Relaxed structures from a DFT study of H2 adsorbed on Mo(110) precovered with 2.3 C6H6 per nm²

They can include metastable forms and reference structures, such as a clean host or a free molecule. Learned potentials proposed many of the starting structures, and made any amorphous part.

A slab (C24H26Mo100), relaxed in rev-vdW-DF2 with the first 50 atoms held:
150
Lattice="13.6343 0 0 -4.5448 12.8545 0 0 0 25" pbc="T T F"
Mo 0 0 6
Mo 2.727 0 6
Mo 5.454 0 6
Mo 8.181 0 6
Mo 10.907 0 6
Mo -0.909 2.571 6
Mo 1.818 2.571 6
Mo 4.545 2.571 6
Mo 7.272 2.571 6
Mo 9.998 2.571 6
Mo -1.818 5.142 6
Mo 0.909 5.142 6
Mo 3.636 5.142 6
Mo 6.363 5.142 6
Mo 9.089 5.142 6
Mo -2.727 7.713 6
Mo 0 7.713 6
Mo 2.727 7.713 6
Mo 5.454 7.713 6
Mo 8.181 7.713 6
Mo -3.636 10.284 6
Mo -0.909 10.284 6
Mo 1.818 10.284 6
Mo 4.545 10.284 6
Mo 7.272 10.284 6
Mo 0.909 1.286 8.226
Mo 3.636 1.286 8.226
Mo 6.363 1.286 8.226
Mo 9.089 1.286 8.226
Mo 11.816 1.286 8.226
Mo 0 3.856 8.226
Mo 2.727 3.856 8.226
Mo 5.454 3.856 8.226
Mo 8.181 3.856 8.226
Mo 10.907 3.856 8.226
Mo -0.909 6.427 8.226
Mo 1.818 6.427 8.226
Mo 4.545 6.427 8.226
Mo 7.272 6.427 8.226
Mo 9.999 6.427 8.226
Mo -1.818 8.998 8.226
Mo 0.909 8.998 8.226
Mo 3.636 8.998 8.226
Mo 6.363 8.998 8.226
Mo 9.089 8.998 8.226
Mo -2.727 11.569 8.226
Mo 0 11.569 8.226
Mo 2.727 11.569 8.226
Mo 5.454 11.569 8.226
Mo 8.181 11.569 8.226
Mo 2.726 0.008 10.435
Mo 4.535 2.576 10.427
Mo 10.009 2.566 10.428
Mo 6.359 5.144 10.439
Mo 11.817 5.134 10.435
Mo 0.012 7.721 10.431
Mo 8.176 7.726 10.431
Mo 1.822 10.27 10.431
Mo 9.987 10.275 10.431
Mo 3.64 12.852 10.439
Mo 5.454 0.006 10.473
Mo 10.901 0.019 10.466
Mo 1.815 2.587 10.479
Mo 7.272 2.571 10.472
Mo 12.728 2.555 10.479
Mo 3.643 5.123 10.466
Mo 9.09 5.135 10.473
Mo 0.896 5.162 10.458
Mo -2.721 7.707 10.459
Mo 2.754 7.692 10.485
Mo 5.476 7.711 10.462
Mo -0.915 10.289 10.459
Mo 4.523 10.285 10.462
Mo 7.245 10.304 10.486
Mo -4.532 12.834 10.458
Mo 6.334 1.293 12.568
Mo 11.819 1.269 12.567
Mo 8.21 3.849 12.568
Mo 2.724 3.873 12.567
Mo 1.797 6.431 12.59
Mo 9.972 6.493 12.582
Mo -1.818 8.998 12.572
Mo 0.886 9.007 12.569
Mo 3.626 9.012 12.581
Mo 6.372 8.985 12.581
Mo 9.113 8.989 12.569
Mo 0.026 11.503 12.582
Mo 8.201 11.564 12.59
Mo 0.918 1.299 12.747
Mo 3.621 1.259 12.68
Mo 9.084 1.275 12.686
Mo -0.009 3.842 12.747
Mo 5.46 3.867 12.686
Mo 10.923 3.883 12.681
Mo -0.917 6.442 12.674
Mo 4.515 6.434 12.748
Mo 7.27 6.425 12.7
Mo -2.718 11.553 12.675
Mo 2.729 11.572 12.699
Mo 5.484 11.562 12.748
C 7.486 0.458 14.632
C 7.057 4.683 14.633
C 11.183 5.809 14.613
C -1.186 12.183 14.617
C 0.001 5.592 14.819
C -3.638 12.402 14.82
C 9.94 0.24 14.873
C 3.545 0.765 14.852
C 1.026 1.003 14.916
H 6.608 1.081 14.893
C 8.784 1.089 14.879
C 2.361 1.578 14.872
C 12.182 3.561 14.875
C -0.118 4.137 14.917
C 5.759 4.052 14.879
H 7.935 4.06 14.895
C 10.998 4.373 14.853
C 4.603 4.901 14.872
C 7.22 6.112 14.892
C 4.712 6.35 14.931
C -1.161 6.428 14.876
H 10.313 6.455 14.86
C 6.046 6.934 14.861
C 3.954 11.061 14.859
H -0.316 11.536 14.865
C -2.477 11.566 14.878
C 5.286 11.646 14.931
C 2.779 11.883 14.891
H 0.958 6.028 15.143
H 9.038 11.968 15.143
H 10.89 0.665 15.215
H 2.462 2.6 15.249
H 3.652 4.477 15.215
H 6.146 7.976 15.192
H 3.854 10.019 15.191
H 12.082 2.539 15.253
H -1.1 7.433 15.295
H -2.54 10.559 15.295
H 4.425 1.106 15.402
H 8.833 2.052 15.389
H 5.709 3.089 15.389
H 10.117 4.033 15.403
H 8.123 6.486 15.375
H 3.916 6.915 15.422
H 6.082 11.082 15.421
H 1.876 11.508 15.374
H 0.249 1.538 15.466
H 0.661 3.603 15.465
H 9.715 8.031 17.217
H 10.178 7.587 17.608
